Relaxed point defects in Ca3Ta2O8 (I41/a)

Each is one defect in a periodic cell, named by the atoms that it adds and removes. Nearby atoms may have rearranged, and its site needn't be the most stable one. Unless it was free, the lattice is the bulk crystal's, which may come from another functional.

One interstitial Na atom (Ca12NaO32Ta8, charge +1), loosely relaxed in r2SCAN:
53
Lattice="5.8342 -5.8342 5.0184 5.8342 5.8342 5.0184 -5.8342 -5.8342 5.0184" pbc="T T T"
O -1.648 -2.271 1.963
O 0.508 -0.785 2.496
Na 2.297 -1.943 3.551
Ca -0.251 -2.981 3.753
Ca 1.466 0.687 3.906
O -2.226 -2.482 4.949
O 5.378 1.177 4.935
O 5.399 -4.734 5.085
O 2.427 -3.417 5.097
O -3.384 -5.086 5.183
O 3.375 -0.742 5.22
O 0.683 -1.449 5.548
O -0.648 -4.495 5.594
Ca 1.508 -5.26 5.98
Ca 5.788 -2.889 6.147
Ta 4.871 -6.505 6.261
Ta -2.293 -3.87 6.271
Ta 6.824 0.721 6.293
Ta 2.31 -1.982 6.368
Ca 3.487 1.398 6.465
O 7.494 2.347 7.01
O 3.698 -5.373 7.325
O 8.037 -0.394 7.338
O 7.542 -3.355 7.393
O 0.477 -6.492 7.476
O 4.122 -2.43 7.467
O -1.828 -2.438 7.586
O 5.395 0.797 7.574
O -2.216 -5.422 7.716
O 1.822 -3.372 7.704
O 2.236 -0.431 7.743
O 1.59 -9.354 8.067
O -1.403 -8.171 8.261
Ca 2.353 -7.218 8.514
Ca 9.405 1.299 8.557
Ca -0.058 -2.951 8.69
Ta 0.949 0.688 8.725
Ta -0.872 -6.443 8.797
Ta 3.627 -3.86 8.804
Ta 8.082 -1.957 8.758
Ca 4.416 -0.566 9.006
O 5.216 -4.577 9.501
O 6.502 -1.258 9.497
O 9.216 -0.748 9.825
O 2.498 -5.057 9.857
O 0.403 -1.182 9.851
O 8.033 -3.354 10.048
O 3.766 -2.463 10.107
O 0.536 -6.898 10.151
Ca 4.383 -6.418 10.984
Ca 2.2 -1.356 11.133
Ca 5.847 -2.896 11.308
O 5.411 -5.128 12.437

One interstitial Na atom (Ca12NaO32Ta8, charge -1), loosely relaxed in r2SCAN:
53
Lattice="5.8342 -5.8342 5.0184 5.8342 5.8342 5.0184 -5.8342 -5.8342 5.0184" pbc="T T T"
O 0.45 -0.716 2.577
Ca 0.039 -2.956 3.828
Ca 1.503 0.645 4.012
Na 4.525 2.857 4.82
O 2.16 -3.493 4.905
O -2.22 -2.491 5.048
O 5.349 -4.752 5.197
O 3.23 -0.312 5.22
O -3.411 -5.114 5.28
O -0.647 -4.516 5.615
O 0.758 -1.404 5.556
Ta 2.673 -2.042 6.045
Ca 1.451 -5.287 6.139
Ca 5.83 -2.924 6.238
Ta 6.714 0.687 6.196
Ta 4.878 -6.488 6.34
Ta -2.268 -3.915 6.385
Ca -3.502 -7.299 6.559
Ca 3.217 1.42 6.756
O 7.382 2.268 6.986
O 4.221 3.52 6.982
O 8.003 -0.436 7.324
O 3.649 -5.446 7.401
O 4.142 -2.381 7.448
O 0.421 -6.685 7.534
O 7.567 -3.347 7.462
O 5.279 0.713 7.475
O 1.942 -3.469 7.562
O -2.257 -5.449 7.726
O -1.79 -2.544 7.737
Ca 0.334 -2.071 7.793
O 2.184 -0.47 7.832
O -1.7 -8.14 7.861
O 1.469 -9.415 8.122
Ca 9.307 1.399 8.466
Ca 2.284 -7.268 8.605
Ta 7.999 -1.87 8.749
Ta 3.515 -3.829 8.797
Ta -1.045 -6.647 8.921
Ta 0.934 0.619 8.895
Ca 4.311 -0.523 9.051
O 5.193 -4.467 9.492
O 6.399 -1.263 9.512
O -0.251 -4.73 9.731
O 2.559 -5.124 9.887
O 0.361 -1.268 9.918
O 9.164 -0.746 9.856
O 3.587 -2.416 10.047
O 8.054 -3.28 10.102
O 0.521 -7 10.168
Ca 4.412 -6.317 10.819
Ca 5.794 -2.78 11.279
O 5.367 -5.445 12.617

One interstitial Na atom (Ca12NaO32Ta8, atomic moments summing to 0.7 μB), loosely relaxed in r2SCAN:
53
Lattice="5.8342 -5.8342 5.0184 5.8342 5.8342 5.0184 -5.8342 -5.8342 5.0184" pbc="T T T"
O -1.641 -2.298 1.979
O 0.444 -0.738 2.608
Ca 0.03 -2.953 3.804
Ca 1.523 0.627 4.015
O 2.207 -3.459 4.901
Na 4.5 2.866 4.853
O -2.239 -2.47 5.025
O 5.343 -4.734 5.197
O 3.296 -0.421 5.212
O -3.407 -5.109 5.272
O -0.647 -4.497 5.594
O 0.716 -1.437 5.62
Ca 1.485 -5.252 6.086
Ta 2.564 -2.046 6.13
Ta 6.725 0.69 6.188
Ta -2.27 -3.879 6.337
Ca 5.843 -2.917 6.257
Ta 4.88 -6.479 6.356
Ca -3.503 -7.307 6.569
Ca 3.214 1.392 6.747
O 7.409 2.252 6.992
O 7.971 -0.465 7.301
O 3.647 -5.418 7.39
O 5.281 0.722 7.449
O 0.429 -6.623 7.469
O 7.565 -3.378 7.463
O 4.134 -2.393 7.451
O 1.916 -3.457 7.585
O -2.228 -5.434 7.701
O -1.815 -2.548 7.732
O 2.167 -0.481 7.833
Ca 0.289 -2.089 7.887
O -1.641 -8.137 8.019
O 1.464 -9.411 8.104
Ca 9.294 1.353 8.455
Ca 2.299 -7.265 8.563
Ta 7.994 -1.891 8.748
Ta -0.968 -6.521 8.796
Ta 3.532 -3.832 8.807
Ta 0.926 0.634 8.899
Ca 4.32 -0.528 9.046
O 5.201 -4.482 9.503
O 6.399 -1.277 9.508
O -0.225 -4.69 9.69
O 9.163 -0.753 9.847
O 2.554 -5.135 9.874
O 0.371 -1.253 9.963
O 0.463 -7.001 10.123
O 8.046 -3.303 10.103
O 3.622 -2.427 10.081
Ca 4.4 -6.319 10.829
Ca 5.8 -2.811 11.261
O 5.361 -5.457 12.631
